Relaxed point defects in ZrGeO4 (I41/a)

Each is one defect in a periodic cell, named by the atoms that it adds and removes. Nearby atoms may have rearranged, and its site needn't be the most stable one. Unless it was free, the lattice is the bulk crystal's, which may come from another functional.

Zr in place of one O atom (Ge16O63Zr17, charge -3, atomic moments summing to 0.9 μB), loosely relaxed in r2SCAN:
96
Lattice="-9.7448 0 0 0 -9.7448 0 -4.8724 -4.8724 10.5954" pbc="T T T"
O -8.588 -5.095 0.294
O -1.017 -2.146 0.325
O -3.894 -0.302 0.322
O -6.035 -6.957 0.393
O -1.155 -6.838 0.418
O -3.75 -5.245 0.39
O -6.001 -2.128 0.396
O -8.681 -0.27 0.486
Ge -7.279 -1.144 1.132
Zr -4.867 -8.502 1.227
Zr -9.774 -3.647 1.22
Zr -9.676 -8.294 1.304
Ge -2.457 -6.034 1.321
Zr -4.913 -3.711 1.299
Ge -7.505 -6.212 1.421
Ge -2.359 -1.083 1.42
O -6.478 -4.819 2.127
O -1.655 -4.684 2.116
O -6.264 -9.863 2.198
O -3.29 -7.341 2.173
O -8.221 -2.317 2.196
O -3.513 -2.472 2.306
O -1.205 -9.165 2.543
O -8.33 -8.67 2.8
O -3.985 -9.616 2.998
O -5.715 -7.369 3.019
O -5.772 -2.653 3.046
O -10.619 -2.637 3.042
O -4.031 -4.804 3.051
O -8.853 -4.662 3.066
O -10.396 -6.998 3.158
Ge -9.385 -11.198 3.603
Ge -4.673 -11.127 3.642
Ge -4.924 -6.051 3.903
Zr -7.206 -3.728 3.945
Zr -2.617 -8.393 4.042
Zr -2.454 -3.606 3.953
Zr -6.805 -8.775 4.08
Ge -9.599 -5.783 4.219
Zr -9.733 -8.723 4.37
O -3.556 -11.828 4.826
O -5.883 -10.412 4.788
O -6.247 -5.33 4.828
O -8.402 -7 4.885
O -3.713 -6.815 4.902
O -11.105 -5.104 4.874
O -8.381 -2.339 4.855
O -11.252 -10.037 4.973
O -8.051 -9.579 5.519
O -11.197 -7.475 5.654
O -8.652 -4.698 5.698
O -11.064 -2.763 5.734
O -3.66 -9.305 5.769
O -6.094 -7.71 5.805
O -3.591 -4.452 5.75
O -6.206 -3.007 5.792
Zr -7.255 -11.091 6.521
Zr -12.205 -10.907 6.55
Zr -12.226 -6.054 6.589
Ge -9.817 -3.642 6.627
Zr -7.293 -6.136 6.661
Ge -4.847 -3.678 6.707
Ge -4.849 -8.529 6.801
Ge -9.811 -8.531 6.982
O -8.886 -12.12 7.455
O -4.066 -12.042 7.484
O -5.799 -9.86 7.501
O -5.724 -4.991 7.536
O -10.632 -4.945 7.545
O -4.014 -7.166 7.571
O -8.816 -7.071 7.646
O -10.763 -9.977 7.682
O -13.168 -9.682 8.33
O -8.293 -9.732 8.302
O -11.223 -7.369 8.3
O -8.134 -4.879 8.348
O -11.326 -12.204 8.352
O -6.468 -12.092 8.405
O -6.422 -7.278 8.362
O -13.099 -4.912 8.386
Zr -4.9 -10.905 9.24
Ge -7.37 -8.518 9.235
Ge -12.232 -13.393 9.261
Ge -7.302 -13.382 9.286
Zr -9.825 -10.999 9.273
Ge -12.17 -8.546 9.284
Zr -4.907 -6.078 9.325
Zr -9.704 -6.049 9.292
O -13.513 -12.475 10.069
O -8.618 -12.535 10.119
O -10.862 -9.383 10.13
O -6.068 -9.375 10.081
O -11.098 -14.347 10.235
O -6.03 -14.206 10.21
O -8.588 -7.656 10.183
O -13.308 -7.518 10.175

Ge in place of one O atom (Ge17O63Zr16, charge +2), loosely relaxed in r2SCAN:
96
Lattice="-9.7448 0 0 0 -9.7448 0 -4.8724 -4.8724 10.5954" pbc="T T T"
O -1.214 -6.848 0.339
O -5.98 -6.933 0.448
O -8.639 -5.195 0.44
O -3.754 -5.234 0.412
O -5.943 -2.083 0.418
O -8.672 -0.219 0.395
O -1.117 -2.031 0.485
O -3.692 -0.354 0.451
Ge -7.209 -1.038 1.036
Zr -9.734 -8.261 1.155
Zr -4.841 -8.514 1.322
Ge -2.5 -6.091 1.317
Ge -7.283 -6.024 1.259
Zr -9.783 -3.645 1.339
Zr -4.87 -3.649 1.312
Ge -2.431 -1.209 1.37
O -1.333 -9.748 2.228
O -6.459 -9.619 2.182
O -3.202 -7.482 2.173
O -8.102 -7.331 2.167
O -1.582 -4.865 2.187
O -6.494 -4.709 2.167
O -3.269 -2.557 2.184
O -8.279 -2.069 2.168
Ge -9.179 -10.233 2.888
O -4.031 -4.889 3.027
O -3.918 -9.741 3.059
O -10.525 -7.402 3.084
O -5.637 -7.394 3.092
O -8.853 -4.731 3.097
O -5.697 -2.536 3.097
O -10.664 -2.801 3.195
Zr -2.531 -3.779 3.95
Ge -4.833 -10.985 3.99
Zr -2.401 -8.533 4.012
Zr -7.206 -8.432 3.956
Ge -4.842 -6.112 4.026
Ge -9.714 -6.05 3.956
Zr -7.225 -3.67 4.013
Ge -10.026 -11.454 4.509
O -6.174 -10.112 4.795
O -8.416 -6.938 4.813
O -6.155 -5.256 4.849
O -3.555 -11.872 4.871
O -3.53 -6.958 4.861
O -11.044 -5.267 4.856
O -8.343 -11.974 4.996
O -11.244 -10.168 4.966
O -8.473 -9.406 5.657
O -3.647 -9.378 5.731
O -11.034 -7.707 5.748
O -6.15 -7.66 5.72
O -6.095 -2.807 5.742
O -8.453 -4.59 5.759
O -3.576 -4.548 5.751
O -10.876 -2.766 5.785
Zr -7.28 -10.972 6.597
Ge -9.72 -8.555 6.612
Ge -4.873 -8.494 6.643
Zr -12.156 -6.116 6.636
Zr -7.302 -6.104 6.618
Zr -12.247 -10.904 6.688
Ge -4.841 -3.667 6.655
Ge -9.631 -3.72 6.76
O -8.856 -12.082 7.547
O -4.012 -12.099 7.523
O -10.588 -9.829 7.511
O -5.737 -9.789 7.498
O -8.898 -7.226 7.478
O -4.027 -7.203 7.519
O -5.746 -4.948 7.501
O -10.637 -4.937 7.55
O -8.22 -4.882 8.346
O -11.307 -12.109 8.394
O -6.452 -12.07 8.36
O -13.053 -9.76 8.385
O -8.158 -9.802 8.355
O -11.322 -7.212 8.398
O -6.484 -7.187 8.392
O -13.077 -4.92 8.376
Ge -12.202 -13.382 9.237
Ge -7.33 -13.352 9.236
Zr -4.91 -10.885 9.231
Ge -7.315 -8.516 9.242
Zr -9.746 -10.941 9.261
Ge -12.189 -8.487 9.29
Zr -9.712 -6.12 9.253
Zr -4.913 -6.049 9.271
O -6.039 -14.19 10.123
O -8.65 -12.562 10.137
O -13.452 -12.432 10.101
O -5.98 -9.285 10.134
O -8.612 -7.681 10.127
O -11.022 -14.347 10.214
O -10.924 -9.39 10.159
O -13.411 -7.57 10.209

Ge in place of one O atom (Ge17O63Zr16, charge +4), loosely relaxed in r2SCAN:
96
Lattice="-9.7448 0 0 0 -9.7448 0 -4.8724 -4.8724 10.5954" pbc="T T T"
O -6.03 -6.959 0.446
O -1.251 -6.791 0.372
O -8.543 -5.301 0.421
O -3.739 -5.186 0.401
O -5.884 -2.078 0.421
O -3.834 -0.312 0.41
O -8.782 -10.046 0.679
O -0.921 -1.984 0.705
Ge -2.574 -1.312 1.13
Ge -7.172 -1.088 1.096
Zr -9.9 -8.234 1.189
Zr -4.891 -8.502 1.343
Zr -9.66 -3.838 1.299
Zr -4.878 -3.666 1.337
Ge -7.29 -6.144 1.397
Ge -2.531 -6.011 1.381
O -1.583 -9.75 2.092
O -8.169 -2.361 2.077
O -8.177 -7.486 2.204
O -3.271 -7.413 2.182
O -6.447 -4.788 2.197
O -1.557 -4.78 2.202
O -3.262 -2.524 2.225
O -6.536 -9.653 2.27
Ge -9.686 -1.109 2.275
O -3.952 -4.846 3.044
O -4.05 -9.651 3.092
O -10.571 -7.418 3.086
O -5.728 -7.344 3.1
O -8.825 -4.877 3.062
O -5.693 -2.548 3.106
O -10.47 -2.593 3.22
Ge -4.86 -10.976 3.989
Zr -7.199 -8.488 4.016
Zr -2.487 -8.514 3.979
Ge -9.731 -6.106 4.018
Ge -4.836 -6.069 3.981
Zr -7.236 -3.69 3.982
Zr -2.427 -3.639 3.965
Ge -9.767 -11.064 4.637
O -8.23 -11.876 4.901
O -3.545 -11.812 4.868
O -11.225 -10.09 4.863
O -6.161 -10.111 4.872
O -8.436 -6.999 4.867
O -3.569 -6.93 4.865
O -11.013 -5.194 4.855
O -6.135 -5.249 4.865
O -8.679 -9.552 5.59
O -10.784 -12.359 5.734
O -3.612 -9.351 5.747
O -11.021 -7.633 5.716
O -8.448 -4.554 5.723
O -6.207 -7.711 5.757
O -3.495 -4.463 5.754
O -6.091 -2.817 5.751
Zr -7.213 -11.001 6.644
Ge -9.77 -8.511 6.628
Ge -4.861 -8.487 6.647
Zr -12.165 -6.083 6.619
Zr -7.282 -6.074 6.626
Ge -4.817 -3.662 6.643
Zr -12.243 -10.904 6.662
Ge -9.652 -3.678 6.699
O -8.825 -12.086 7.527
O -4.002 -12.091 7.531
O -10.606 -9.827 7.488
O -5.725 -9.772 7.531
O -8.847 -7.275 7.522
O -4.014 -7.184 7.498
O -10.622 -4.897 7.545
O -5.709 -4.946 7.494
O -8.198 -4.909 8.335
O -11.316 -12.109 8.403
O -6.438 -12.075 8.387
O -13.029 -9.776 8.388
O -8.155 -9.777 8.365
O -11.288 -7.214 8.354
O -6.424 -7.168 8.409
O -13.061 -4.94 8.422
Ge -7.36 -13.352 9.229
Zr -4.871 -10.906 9.229
Ge -7.264 -8.514 9.223
Zr -9.732 -6.087 9.225
Zr -4.871 -6.056 9.246
Ge -12.222 -13.357 9.26
Zr -9.748 -10.935 9.26
Ge -12.142 -8.494 9.256
O -6.095 -14.238 10.129
O -8.682 -12.559 10.13
O -13.56 -12.545 10.124
O -10.823 -9.321 10.122
O -5.916 -9.258 10.133
O -13.376 -7.577 10.156
O -11.135 -14.388 10.279
O -8.35 -7.507 10.252

Ge in place of one O atom (Ge17O63Zr16, charge +6), loosely relaxed in r2SCAN:
96
Lattice="-9.7448 0 0 0 -9.7448 0 -4.8724 -4.8724 10.5954" pbc="T T T"
O -1.277 -6.76 0.35
O -5.991 -6.95 0.444
O -8.576 -5.36 0.411
O -3.764 -5.226 0.397
O -5.944 -2.098 0.428
O -3.769 -0.308 0.387
O -1.136 -1.996 0.685
O -8.79 -9.995 0.804
Ge -7.111 -0.99 1.116
Zr -9.86 -8.125 1.187
Zr -9.706 -3.941 1.225
Zr -4.864 -8.45 1.313
Zr -4.894 -3.684 1.296
Ge -7.255 -6.136 1.365
Ge -2.566 -6.023 1.405
Ge -2.723 -1.124 1.53
Ge -9.792 -1.3 1.949
O -8.234 -2.246 2.081
O -1.307 -9.738 2.249
O -8.116 -7.466 2.209
O -3.154 -7.528 2.166
O -6.495 -4.761 2.193
O -1.568 -4.79 2.206
O -3.254 -2.647 2.22
O -6.442 -9.632 2.322
O -3.782 -9.886 2.964
O -3.95 -4.941 3.011
O -10.496 -7.371 3.108
O -5.622 -7.376 3.102
O -8.878 -4.773 3.054
O -5.691 -2.542 3.089
O -10.49 -2.434 3.239
Ge -4.806 -11.023 3.996
Zr -2.34 -8.491 4.047
Ge -9.694 -6.041 4.036
Zr -2.497 -3.751 3.987
Zr -7.227 -3.677 3.971
Zr -7.151 -8.446 4.055
Ge -4.821 -6.096 4.051
O -8.208 -11.672 4.722
Ge -9.915 -11.439 4.809
O -8.359 -6.897 4.837
O -3.478 -11.841 4.875
O -11.02 -10.102 4.932
O -6.001 -10.035 4.868
O -3.514 -6.97 4.867
O -11.042 -5.232 4.859
O -6.125 -5.213 4.854
O -8.474 -9.377 5.624
O -3.533 -9.366 5.718
O -10.982 -7.649 5.733
O -6.12 -7.63 5.729
O -8.455 -4.482 5.693
O -3.584 -4.531 5.717
O -6.103 -2.766 5.706
O -10.849 -2.829 5.824
Zr -7.217 -10.918 6.599
Ge -9.704 -8.53 6.63
Ge -4.821 -8.512 6.591
Zr -12.17 -6.114 6.647
Zr -7.304 -6.063 6.6
Ge -4.866 -3.659 6.615
Zr -12.231 -10.916 6.705
Ge -9.56 -3.775 6.902
O -8.89 -11.953 7.394
O -4.006 -12.121 7.514
O -10.604 -9.804 7.5
O -5.709 -9.76 7.494
O -8.902 -7.18 7.484
O -4.043 -7.201 7.498
O -5.765 -4.916 7.497
O -10.692 -4.924 7.612
O -6.48 -12.06 8.349
O -8.167 -9.747 8.317
O -8.3 -4.76 8.261
O -11.305 -12.12 8.416
O -13.05 -9.788 8.38
O -11.338 -7.219 8.39
O -6.524 -7.125 8.424
O -13.107 -4.964 8.428
Ge -12.232 -13.384 9.226
Zr -9.748 -10.901 9.237
Zr -4.911 -10.927 9.172
Ge -7.329 -8.5 9.242
Zr -4.949 -6.063 9.202
Ge -7.337 -13.338 9.255
Ge -12.203 -8.493 9.275
Zr -9.75 -6.147 9.252
O -6.066 -14.197 10.15
O -8.704 -12.558 10.092
O -13.545 -12.545 10.11
O -10.92 -9.371 10.149
O -5.964 -9.276 10.099
O -13.491 -7.608 10.162
O -8.584 -7.648 10.165
O -11.179 -14.392 10.319

Ge in place of one O atom (Ge17O63Zr16, charge -2), loosely relaxed in r2SCAN:
96
Lattice="-9.7448 0 0 0 -9.7448 0 -4.8724 -4.8724 10.5954" pbc="T T T"
O -8.328 -0.155 0.103
O -6.024 -6.93 0.396
O -1.204 -6.855 0.375
O -8.618 -5.214 0.413
O -3.832 -5.203 0.445
O -3.705 -0.356 0.402
O -6.062 -1.999 0.475
O -1.052 -1.969 0.524
Zr -9.736 -8.412 1.163
Zr -4.809 -8.488 1.298
Ge -7.304 -6.055 1.291
Ge -2.51 -6.06 1.265
Zr -4.929 -3.582 1.31
Ge -2.427 -1.177 1.337
Zr -9.772 -3.684 1.358
Ge -7.382 -1.168 1.47
O -6.283 -9.517 2.101
O -1.701 -9.527 2.141
O -8.084 -2.894 2.101
O -8.125 -7.348 2.164
O -3.283 -7.333 2.218
O -6.392 -4.836 2.196
O -1.645 -4.832 2.196
O -3.297 -2.49 2.186
Ge -8.828 -9.963 2.966
O -5.63 -7.33 3.041
O -3.992 -9.671 3.132
O -10.589 -7.401 3.087
O -8.89 -4.904 3.12
O -4.062 -4.747 3.08
O -5.75 -2.484 3.096
O -10.648 -2.762 3.159
Zr -2.498 -3.731 3.943
Ge -4.854 -10.97 3.993
Zr -2.412 -8.541 3.954
Zr -7.124 -8.416 3.997
Ge -9.744 -6.16 4.021
Ge -4.828 -6.072 3.971
Zr -7.312 -3.725 3.951
Ge -9.944 -11.301 4.296
O -3.533 -6.926 4.846
O -6.176 -5.296 4.839
O -3.565 -11.85 4.856
O -11.224 -10.165 4.927
O -6.116 -10.117 4.907
O -8.444 -7.007 4.906
O -11.055 -5.259 4.854
O -8.429 -12.039 5.037
O -11.001 -7.69 5.75
O -3.576 -4.513 5.717
O -6.141 -2.853 5.727
O -10.913 -2.736 5.712
O -8.423 -9.438 5.813
O -3.594 -9.358 5.781
O -6.13 -7.666 5.816
O -8.449 -4.621 5.756
Zr -7.296 -11.006 6.614
Ge -9.713 -8.553 6.634
Zr -12.16 -6.086 6.608
Zr -7.296 -6.118 6.647
Ge -9.677 -3.684 6.637
Ge -4.845 -3.66 6.638
Zr -12.225 -10.942 6.672
Ge -4.854 -8.529 6.693
O -10.574 -4.985 7.448
O -4.084 -12.027 7.461
O -10.608 -9.831 7.516
O -8.878 -7.266 7.546
O -4.017 -7.186 7.508
O -5.722 -4.964 7.481
O -8.895 -12.135 7.569
O -5.765 -9.789 7.551
O -13.05 -4.859 8.236
O -11.401 -12.127 8.398
O -6.454 -12.1 8.356
O -8.183 -9.855 8.423
O -13.066 -9.751 8.381
O -11.357 -7.187 8.409
O -6.465 -7.195 8.437
O -8.167 -4.937 8.378
Ge -7.323 -13.376 9.244
Ge -7.352 -8.515 9.246
Zr -9.811 -10.979 9.266
Zr -4.918 -10.898 9.263
Ge -12.218 -8.47 9.303
Zr -9.755 -6.076 9.289
Zr -4.832 -6.043 9.254
Ge -12.225 -13.473 9.366
O -10.715 -14.159 10.024
O -5.99 -14.211 10.082
O -13.511 -12.435 10.068
O -10.919 -9.336 10.145
O -13.543 -7.642 10.132
O -8.548 -12.472 10.155
O -6.055 -9.321 10.158
O -8.62 -7.657 10.16

Ge in place of one O atom (Ge17O63Zr16, charge -4), loosely relaxed in r2SCAN:
96
Lattice="-9.7448 0 0 0 -9.7448 0 -4.8724 -4.8724 10.5954" pbc="T T T"
O -1.254 -6.878 0.338
O -6.076 -6.952 0.405
O -3.815 -0.398 0.396
O -3.767 -5.276 0.508
O -8.633 -5.197 0.453
O -6.027 -2.087 0.451
O -1.152 -2.026 0.478
O -8.636 -0.329 0.459
Zr -9.821 -8.433 1.206
Zr -4.907 -8.53 1.305
Ge -7.33 -6.075 1.333
Zr -4.876 -3.679 1.316
Zr -9.758 -3.605 1.346
Ge -7.331 -1.21 1.302
Ge -2.496 -1.189 1.293
Ge -2.431 -6.1 1.444
O -1.722 -9.56 2.059
O -1.685 -4.622 2.104
O -6.508 -9.668 2.218
O -3.375 -7.417 2.178
O -8.263 -7.277 2.213
O -6.477 -4.753 2.159
O -8.183 -2.464 2.227
O -3.36 -2.423 2.255
O -10.831 -6.989 2.855
O -5.758 -7.288 2.994
O -4.06 -9.65 3.065
O -4.031 -4.792 3.09
O -8.898 -4.724 3.099
O -10.636 -2.662 3.134
O -5.735 -2.56 3.064
Ge -9.395 -9.163 3.638
Ge -4.741 -11.066 3.884
Ge -9.681 -6.098 3.922
Zr -2.369 -8.523 3.961
Ge -4.893 -6.09 3.977
Zr -2.444 -3.731 3.98
Zr -7.304 -3.626 4.002
Zr -6.996 -8.597 4.128
Ge -9.961 -11.213 4.285
O -11.545 -10.376 4.833
O -3.576 -6.884 4.816
O -10.971 -5.212 4.838
O -6.171 -5.194 4.808
O -5.984 -10.263 4.855
O -8.378 -6.861 4.87
O -3.665 -2.274 4.903
O -8.38 -11.89 4.983
O -11.274 -7.65 5.716
O -5.979 -7.51 5.746
O -10.882 -2.739 5.713
O -3.634 -9.364 5.797
O -8.427 -4.517 5.784
O -3.5 -4.524 5.797
O -6.155 -2.886 5.763
O -7.735 -9.236 6.015
Ge -9.642 -8.632 6.315
Zr -7.209 -11.006 6.634
Zr -12.152 -6.135 6.596
Ge -4.83 -3.675 6.618
Zr -12.226 -10.931 6.696
Ge -4.857 -8.499 6.701
Zr -7.348 -6.1 6.656
Ge -9.693 -3.665 6.685
O -4.037 -12.114 7.539
O -8.883 -7.127 7.524
O -5.692 -4.981 7.488
O -10.608 -4.946 7.508
O -8.834 -12.138 7.575
O -10.634 -10.02 7.553
O -5.668 -9.814 7.585
O -3.99 -7.222 7.58
O -11.324 -12.213 8.368
O -6.411 -12.105 8.399
O -11.332 -7.21 8.414
O -6.449 -7.243 8.401
O -13.062 -4.957 8.439
O -8.156 -4.914 8.388
O -8.135 -9.908 8.486
O -13.032 -9.798 8.456
Zr -9.794 -10.956 9.249
Zr -9.72 -6.122 9.222
Ge -12.197 -13.421 9.301
Ge -7.35 -13.337 9.256
Zr -4.889 -10.915 9.295
Ge -12.18 -8.484 9.299
Ge -7.316 -8.549 9.254
Zr -4.888 -6.067 9.274
O -6.051 -14.24 10.091
O -13.48 -12.504 10.14
O -5.963 -9.295 10.143
O -10.925 -14.296 10.177
O -8.677 -12.579 10.152
O -10.883 -9.355 10.154
O -8.581 -7.69 10.172
O -13.464 -7.622 10.192

Ge in place of one O atom (Ge17O63Zr16, charge +3, atomic moments summing to 0.8 μB), loosely relaxed in r2SCAN:
96
Lattice="-9.7448 0 0 0 -9.7448 0 -4.8724 -4.8724 10.5954" pbc="T T T"
O -1.254 -6.806 0.333
O -6 -6.958 0.446
O -8.626 -5.214 0.439
O -3.76 -5.238 0.411
O -5.91 -2.109 0.403
O -3.72 -0.36 0.44
O -1.117 -2.033 0.49
O -8.77 -10.012 0.622
Ge -7.159 -1.041 0.995
Zr -9.817 -8.196 1.173
Zr -4.85 -8.516 1.333
Ge -7.286 -6.054 1.284
Zr -9.756 -3.658 1.318
Zr -4.861 -3.661 1.314
Ge -2.52 -6.055 1.36
Ge -2.451 -1.212 1.352
O -8.204 -2.167 2.138
O -1.359 -9.749 2.216
O -6.479 -9.647 2.211
O -3.203 -7.484 2.171
O -8.13 -7.365 2.175
O -1.571 -4.823 2.189
O -6.476 -4.741 2.18
O -3.26 -2.562 2.188
Ge -9.182 -10.343 2.7
O -3.997 -4.913 3.026
O -3.918 -9.735 3.059
O -10.538 -7.373 3.08
O -5.66 -7.405 3.094
O -8.856 -4.728 3.085
O -5.669 -2.55 3.102
O -10.628 -2.715 3.189
Ge -4.82 -10.987 3.989
Zr -7.23 -8.468 3.975
Zr -2.394 -8.528 4.001
Ge -4.851 -6.123 4.017
Ge -9.71 -6.035 3.969
Zr -2.52 -3.766 3.957
Zr -7.219 -3.668 3.985
Ge -10.015 -11.479 4.575
O -6.134 -10.098 4.818
O -8.411 -6.928 4.812
O -6.142 -5.241 4.848
O -8.315 -11.879 4.911
O -3.518 -11.848 4.871
O -11.138 -10.143 4.949
O -3.54 -6.967 4.859
O -11.048 -5.254 4.853
O -8.468 -9.394 5.663
O -3.597 -9.378 5.734
O -11.032 -7.693 5.738
O -6.151 -7.658 5.711
O -8.451 -4.55 5.735
O -6.104 -2.793 5.736
O -3.569 -4.532 5.76
O -10.862 -2.787 5.812
Zr -7.259 -10.946 6.603
Ge -9.726 -8.547 6.608
Ge -4.856 -8.495 6.611
Zr -12.172 -6.12 6.639
Zr -7.302 -6.093 6.598
Zr -12.235 -10.912 6.694
Ge -4.855 -3.662 6.65
Ge -9.606 -3.746 6.819
O -4.001 -12.109 7.527
O -8.854 -12.049 7.516
O -10.588 -9.827 7.51
O -5.72 -9.776 7.492
O -8.902 -7.213 7.47
O -4.04 -7.204 7.515
O -5.76 -4.936 7.505
O -10.667 -4.936 7.574
O -8.257 -4.838 8.309
O -11.305 -12.119 8.406
O -6.449 -12.062 8.359
O -13.042 -9.772 8.389
O -8.148 -9.799 8.356
O -11.32 -7.223 8.387
O -6.503 -7.163 8.387
O -13.103 -4.947 8.437
Ge -12.223 -13.375 9.236
Ge -7.341 -13.338 9.228
Zr -4.904 -10.881 9.222
Ge -7.303 -8.514 9.237
Zr -9.711 -6.143 9.243
Zr -9.743 -10.934 9.263
Ge -12.181 -8.493 9.288
Zr -4.95 -6.06 9.274
O -6.065 -14.183 10.132
O -8.685 -12.58 10.123
O -13.495 -12.473 10.118
O -5.951 -9.266 10.115
O -8.594 -7.683 10.128
O -10.919 -9.394 10.161
O -13.393 -7.546 10.2
O -11.11 -14.397 10.252

Ge in place of one O atom (Ge17O63Zr16, charge +1, atomic moments summing to 0.7 μB), loosely relaxed in r2SCAN:
96
Lattice="-9.7448 0 0 0 -9.7448 0 -4.8724 -4.8724 10.5954" pbc="T T T"
O -8.604 -0.234 0.308
O -6.006 -6.94 0.432
O -1.21 -6.876 0.357
O -8.637 -5.193 0.445
O -3.761 -5.239 0.42
O -5.944 -2.102 0.395
O -3.743 -0.375 0.432
O -1.106 -2.007 0.498
Ge -7.188 -1.048 1.03
Zr -9.764 -8.377 1.181
Zr -4.837 -8.503 1.318
Ge -2.483 -6.086 1.309
Ge -7.304 -6.046 1.278
Zr -4.867 -3.654 1.309
Zr -9.773 -3.622 1.342
Ge -2.449 -1.19 1.351
O -6.427 -9.615 2.148
O -1.588 -9.621 2.195
O -3.25 -7.418 2.191
O -8.138 -7.337 2.179
O -1.579 -4.853 2.187
O -6.496 -4.716 2.159
O -3.278 -2.54 2.178
O -8.207 -2.084 2.189
Ge -8.93 -10.17 2.989
O -4.036 -4.851 3.037
O -4.003 -9.694 3.093
O -10.534 -7.418 3.091
O -5.65 -7.359 3.059
O -8.855 -4.732 3.103
O -5.696 -2.536 3.102
O -10.661 -2.778 3.169
Ge -9.711 -6.068 3.944
Zr -2.518 -3.761 3.942
Ge -4.849 -10.983 4.003
Zr -2.417 -8.547 3.978
Zr -7.177 -8.418 3.987
Ge -4.837 -6.105 4.004
Zr -7.226 -3.669 4.014
Ge -10.023 -11.405 4.444
O -6.163 -10.118 4.847
O -8.428 -6.942 4.836
O -11.034 -5.261 4.842
O -6.156 -5.263 4.841
O -3.552 -11.861 4.864
O -3.536 -6.948 4.856
O -8.363 -11.996 5.015
O -11.246 -10.159 4.957
O -8.461 -9.405 5.719
O -11.039 -7.705 5.749
O -3.565 -4.534 5.739
O -6.096 -2.818 5.744
O -10.879 -2.746 5.744
O -3.638 -9.377 5.752
O -6.136 -7.656 5.753
O -8.438 -4.59 5.765
Zr -7.288 -10.978 6.608
Ge -9.732 -8.549 6.619
Zr -12.154 -6.113 6.62
Zr -7.301 -6.107 6.624
Zr -12.245 -10.909 6.681
Ge -4.869 -8.508 6.667
Ge -9.649 -3.704 6.71
Ge -4.834 -3.671 6.655
O -4.023 -12.088 7.516
O -10.594 -9.831 7.516
O -5.743 -9.792 7.529
O -8.893 -7.236 7.494
O -4.017 -7.207 7.524
O -5.735 -4.96 7.492
O -10.615 -4.945 7.516
O -8.865 -12.104 7.556
O -13.071 -4.907 8.335
O -11.321 -12.12 8.384
O -6.452 -12.082 8.366
O -13.054 -9.773 8.393
O -8.155 -9.831 8.383
O -11.327 -7.212 8.393
O -6.472 -7.202 8.4
O -8.193 -4.91 8.358
Ge -12.213 -13.39 9.25
Ge -7.329 -13.362 9.238
Ge -7.312 -8.528 9.246
Zr -9.706 -6.117 9.245
Zr -9.757 -10.955 9.264
Zr -4.908 -10.902 9.259
Ge -12.184 -8.496 9.286
Zr -4.893 -6.059 9.259
O -6.033 -14.213 10.107
O -8.642 -12.564 10.14
O -13.47 -12.451 10.108
O -10.912 -9.39 10.149
O -8.604 -7.687 10.128
O -10.994 -14.341 10.181
O -5.988 -9.294 10.157
O -13.423 -7.597 10.203

Ge in place of one O atom (Ge17O63Zr16, charge +5, atomic moments summing to 0.7 μB), loosely relaxed in r2SCAN:
96
Lattice="-9.7448 0 0 0 -9.7448 0 -4.8724 -4.8724 10.5954" pbc="T T T"
O -6.004 -6.956 0.449
O -1.248 -6.782 0.373
O -8.525 -5.34 0.41
O -3.735 -5.175 0.4
O -5.887 -2.085 0.424
O -3.827 -0.299 0.402
O -8.785 -10.048 0.692
O -0.936 -2.028 0.701
Ge -2.605 -1.352 1.1
Ge -7.143 -1.048 1.092
Zr -9.895 -8.219 1.199
Zr -4.864 -8.488 1.348
Zr -9.629 -3.896 1.269
Zr -4.886 -3.669 1.343
Ge -7.264 -6.163 1.404
Ge -2.526 -5.992 1.385
O -1.533 -9.783 2.096
O -8.204 -2.309 2.073
O -8.168 -7.487 2.206
O -3.24 -7.413 2.181
O -6.471 -4.77 2.192
O -1.557 -4.741 2.195
O -3.271 -2.524 2.241
Ge -9.745 -1.174 2.152
O -6.515 -9.644 2.29
O -3.957 -4.85 3.045
O -4.021 -9.647 3.089
O -10.557 -7.406 3.087
O -5.72 -7.327 3.094
O -8.844 -4.852 3.062
O -5.703 -2.54 3.106
O -10.462 -2.474 3.286
Ge -4.847 -10.97 3.977
Zr -7.187 -8.479 4.025
Zr -2.464 -8.51 3.984
Ge -9.728 -6.096 4.029
Ge -4.833 -6.068 3.999
Zr -7.233 -3.691 3.987
Zr -2.454 -3.651 3.975
O -8.212 -11.818 4.835
Ge -9.83 -11.178 4.763
O -11.027 -5.194 4.849
O -3.544 -11.812 4.874
O -11.195 -10.09 4.861
O -6.126 -10.092 4.881
O -8.424 -6.984 4.867
O -3.565 -6.939 4.866
O -6.136 -5.243 4.868
O -8.691 -9.558 5.569
O -11.014 -7.628 5.714
O -8.454 -4.537 5.713
O -3.518 -4.473 5.737
O -6.108 -2.814 5.749
O -3.59 -9.347 5.75
O -6.196 -7.7 5.754
O -10.793 -2.668 5.788
Zr -7.203 -10.985 6.632
Ge -9.766 -8.515 6.622
Ge -4.855 -8.492 6.637
Zr -12.17 -6.09 6.614
Zr -7.291 -6.073 6.62
Ge -4.834 -3.664 6.635
Zr -12.258 -10.899 6.677
Ge -9.618 -3.715 6.774
O -4.003 -12.104 7.528
O -8.834 -12.044 7.497
O -10.611 -9.826 7.487
O -5.72 -9.772 7.526
O -8.858 -7.265 7.519
O -4.018 -7.188 7.497
O -5.722 -4.944 7.494
O -10.645 -4.91 7.569
O -8.236 -4.864 8.308
O -11.312 -12.109 8.416
O -6.443 -12.08 8.38
O -13.034 -9.783 8.389
O -8.159 -9.758 8.354
O -11.298 -7.215 8.357
O -6.437 -7.162 8.408
O -13.069 -4.944 8.412
Ge -7.352 -13.355 9.237
Zr -4.876 -10.926 9.212
Ge -7.257 -8.518 9.225
Zr -9.747 -6.095 9.224
Zr -4.872 -6.063 9.221
Ge -12.225 -13.364 9.25
Zr -9.74 -10.928 9.257
Ge -12.145 -8.5 9.254
O -6.103 -14.258 10.135
O -13.566 -12.564 10.123
O -8.676 -12.553 10.124
O -10.823 -9.32 10.125
O -5.91 -9.276 10.123
O -13.392 -7.601 10.156
O -11.157 -14.395 10.292
O -8.328 -7.492 10.264
